Relaxed point defects in FeSi15H14 (P3)

Each is one defect in a periodic cell, named by the atoms that it adds and removes. Nearby atoms may have rearranged, and its site needn't be the most stable one. Unless it was free, the lattice is the bulk crystal's, which may come from another functional.

Mn in place of one Fe atom (Fe2H42MnSi45, charge +1), loosely relaxed in r2SCAN+rVV10:
90
Lattice="7.7458 0 -7.9166 -3.8729 6.708 -7.9166 3.8729 6.708 7.9166" pbc="T T T"
Mn 3.776 6.671 -13.004
H 4.912 7.417 -12.199
H 2.821 7.513 -12.108
H 4.059 5.471 -12.04
Si 5.788 3.354 -10.671
Si -0.004 6.722 -10.587
Si 3.871 6.706 -10.646
Si 5.801 10.048 -10.64
Si 5.815 5.576 -9.854
Si 3.845 8.964 -9.856
Si 1.911 5.574 -9.83
H 5.862 5.557 -8.362
H 3.822 9.008 -8.363
H 1.978 5.599 -8.34
H 5.601 1.112 -7.352
H 3.854 4.28 -7.384
H 1.712 7.943 -7.367
H 5.983 8.016 -7.357
H 7.664 11.016 -7.353
H 7.774 4.445 -7.331
H -0.013 4.466 -7.34
H -1.885 7.855 -7.349
H 3.862 11.221 -7.295
H 4.957 6.315 -6.257
H 6.813 12.887 -6.318
H 2.893 5.964 -6.182
H 3.661 7.932 -6.193
H 7.748 1.25 -6.02
Si 5.818 1.113 -5.875
Si 3.823 4.464 -5.901
H -2.729 6.128 -5.92
Si -1.964 7.802 -5.859
Si 5.845 7.827 -5.88
Si 1.911 7.862 -5.888
Si 7.728 11.201 -5.872
Si -0.024 4.465 -5.845
Si 7.737 4.457 -5.837
Si 3.854 11.187 -5.803
Fe 3.862 6.726 -5.248
Si 1.923 3.354 -5.099
Si 5.761 3.355 -5.126
Si -0.012 6.709 -5.093
Si 7.76 6.708 -5.101
Si 1.902 10.064 -5.064
Si 5.774 10.062 -5.034
H 4.375 5.562 -4.393
H 4.65 7.705 -4.365
H 2.631 6.878 -4.339
Si 3.859 6.705 -2.878
Si 5.793 3.352 -2.763
Si 1.907 3.354 -2.745
Si -0.003 6.709 -2.734
Si 7.744 6.684 -2.746
Si 1.937 10.065 -2.717
Si 5.799 10.057 -2.69
Si -0.024 2.228 -1.997
Si 3.851 2.265 -1.986
Si 1.953 5.595 -2.006
Si 5.785 5.601 -2.024
Si 9.694 5.58 -1.987
Si -0.003 8.938 -1.982
Si 3.855 8.905 -1.982
Si 7.75 8.925 -1.993
Si 1.912 12.306 -1.953
H -0.054 2.192 -0.504
H 3.855 2.291 -0.497
H 2.029 5.637 -0.516
H 5.708 5.617 -0.533
H 9.731 5.617 -0.496
H 3.849 8.805 -0.493
H 0.012 8.939 -0.494
H 7.778 8.923 -0.504
H 1.85 12.332 -0.463
H 1.776 7.873 0.548
H 3.873 4.271 0.573
H 6.006 7.896 0.578
H 3.709 7.885 1.749
H 2.911 5.937 1.794
H 5.03 6.24 1.805
Si 1.929 7.84 2.033
Si 3.842 4.459 2.054
Si 5.833 7.819 2.059
Fe 3.879 6.706 2.734
Si 1.92 3.322 2.841
Si 1.901 10.057 2.806
Si 7.733 6.688 2.907
H 4.293 5.538 3.645
H 2.637 6.961 3.601
H 4.646 7.7 3.614
Si 3.868 6.703 5.099

Mn in place of one Fe atom (Fe2H42MnSi45, charge -1), loosely relaxed in r2SCAN+rVV10:
90
Lattice="7.7458 0 -7.9166 -3.8729 6.708 -7.9166 3.8729 6.708 7.9166" pbc="T T T"
Mn 3.865 6.699 -13.179
H 4.633 5.704 -12.255
H 2.615 6.492 -12.274
H 4.316 7.864 -12.245
Si 3.871 6.701 -10.819
Si 5.788 3.376 -10.639
Si 0.02 6.699 -10.634
Si 5.784 10.039 -10.631
Si 1.991 5.602 -9.894
Si 5.778 5.627 -9.894
Si 3.857 8.89 -9.886
H 2.017 5.607 -8.4
H 5.75 5.642 -8.399
H 3.854 8.86 -8.392
H 5.541 1.29 -7.331
H 3.886 4.241 -7.322
H -0.003 4.467 -7.295
H 7.73 4.459 -7.289
H 1.744 7.923 -7.323
H 5.982 7.94 -7.332
H -1.653 7.969 -7.33
H 7.73 10.859 -7.339
H 3.847 11.168 -7.293
H 7.645 1.167 -6.285
H -2.792 6.211 -6.271
H 6.789 12.73 -6.303
H 2.933 5.914 -6.133
H 5.015 6.284 -6.139
H 3.667 7.891 -6.146
Si 5.815 1.126 -5.868
Si -1.936 7.8 -5.87
Si 5.834 7.816 -5.851
Si 7.72 11.176 -5.875
Si 3.848 4.432 -5.84
Si 7.738 4.448 -5.793
Si -0.023 4.469 -5.799
Si 1.917 7.853 -5.839
Si 3.866 11.182 -5.797
Fe 3.87 6.7 -5.182
Si 1.922 3.336 -5.066
Si 5.79 3.335 -5.065
Si -0.004 6.724 -5.071
Si 7.756 6.708 -5.074
Si 1.928 10.071 -5.06
Si 5.822 10.05 -5.081
H 4.372 5.547 -4.308
H 2.623 6.847 -4.309
H 4.624 7.71 -4.314
Si 3.87 6.702 -2.822
Si 1.925 3.337 -2.712
Si 5.811 3.355 -2.711
Si -0.002 6.697 -2.717
Si 7.754 6.702 -2.717
Si 1.922 10.065 -2.705
Si 5.795 10.066 -2.728
Si -0.028 2.224 -1.983
Si 3.877 2.232 -1.99
Si 1.956 5.585 -1.977
Si 5.805 5.609 -1.977
Si 9.705 5.581 -1.975
Si -0.01 8.934 -1.988
Si 3.865 8.931 -1.981
Si 7.735 8.949 -1.999
Si 1.938 12.32 -1.977
H -0.025 2.149 -0.491
H 3.87 2.245 -0.503
H 2.023 5.607 -0.484
H 9.756 5.621 -0.483
H 5.744 5.659 -0.485
H -0.003 8.922 -0.501
H 3.863 8.856 -0.489
H 7.719 8.949 -0.512
H 1.861 12.362 -0.487
H 3.895 4.258 0.599
H 1.746 7.903 0.584
H 5.97 7.949 0.59
H 2.909 5.929 1.792
H 4.989 6.277 1.757
H 3.676 7.899 1.773
Si 3.841 4.439 2.082
Si 5.833 7.807 2.072
Si 1.922 7.854 2.068
Fe 3.866 6.703 2.729
Si 1.942 3.308 2.845
Si 7.766 6.734 2.841
Si 1.896 10.067 2.836
H 4.361 5.545 3.604
H 2.628 6.867 3.615
H 4.638 7.699 3.6
Si 3.868 6.702 5.096

Mn in place of one Fe atom (Fe2H42MnSi45, atomic moments summing to 0.8 μB), loosely relaxed in r2SCAN+rVV10:
90
Lattice="7.7458 0 -7.9166 -3.8729 6.708 -7.9166 3.8729 6.708 7.9166" pbc="T T T"
Mn 3.816 6.682 -13.012
H 4.954 7.375 -12.17
H 4.001 5.435 -12.075
H 2.84 7.502 -12.103
Si 5.787 3.356 -10.655
Si -0.008 6.703 -10.609
Si 3.861 6.703 -10.646
Si 5.796 10.05 -10.639
Si 5.811 5.588 -9.863
Si 3.848 8.953 -9.865
Si 1.923 5.581 -9.847
H 1.937 5.579 -8.354
H 5.848 5.579 -8.37
H 3.833 9.001 -8.372
H 3.858 4.269 -7.37
H 1.719 7.943 -7.36
H 5.975 7.992 -7.357
H 5.642 1.148 -7.339
H -0.033 4.462 -7.322
H 7.761 4.454 -7.323
H -1.83 7.887 -7.342
H 7.702 11.011 -7.34
H 3.859 11.212 -7.294
H 6.792 12.821 -6.262
H 2.899 5.943 -6.167
H 4.968 6.313 -6.235
H 3.652 7.919 -6.18
H 7.809 1.239 -6.052
H -2.713 6.142 -5.965
Si 5.812 1.108 -5.854
Si 3.83 4.453 -5.887
Si -1.954 7.818 -5.855
Si 5.833 7.828 -5.879
Si 1.906 7.866 -5.879
Si 7.715 11.189 -5.856
Si -0.026 4.466 -5.827
Si 7.731 4.462 -5.829
Si 3.854 11.185 -5.8
Fe 3.861 6.716 -5.233
Si 1.924 3.344 -5.093
Si 5.777 3.349 -5.114
Si -0.005 6.715 -5.095
Si 7.751 6.715 -5.102
Si 1.907 10.076 -5.074
Si 5.794 10.054 -5.067
H 4.388 5.559 -4.378
H 4.633 7.708 -4.357
H 2.628 6.851 -4.331
Si 3.858 6.706 -2.866
Si 5.791 3.356 -2.756
Si 1.914 3.35 -2.739
Si -0.006 6.708 -2.736
Si 7.742 6.703 -2.744
Si 1.921 10.068 -2.722
Si 5.785 10.059 -2.713
Si -0.025 2.224 -1.996
Si 3.859 2.251 -1.995
Si 1.949 5.596 -2.003
Si 5.789 5.604 -2.019
Si 9.691 5.587 -1.993
Si -0.01 8.94 -1.991
Si 3.85 8.917 -1.993
Si 7.736 8.94 -1.997
Si 1.912 12.315 -1.968
H -0.031 2.173 -0.503
H 3.851 2.279 -0.506
H 2.023 5.625 -0.512
H 5.717 5.637 -0.527
H 9.732 5.625 -0.501
H 3.844 8.822 -0.503
H -0.002 8.939 -0.503
H 7.752 8.925 -0.508
H 1.844 12.342 -0.477
H 3.872 4.273 0.579
H 1.761 7.904 0.56
H 5.996 7.915 0.58
H 3.695 7.894 1.744
H 2.904 5.943 1.788
H 5.014 6.259 1.789
Si 1.924 7.852 2.045
Si 3.832 4.455 2.061
Si 5.835 7.813 2.062
Fe 3.867 6.713 2.725
Si 1.919 3.339 2.842
Si 1.9 10.065 2.825
Si 7.751 6.715 2.875
H 4.312 5.553 3.626
H 2.628 6.929 3.6
H 4.64 7.706 3.598
Si 3.861 6.703 5.093
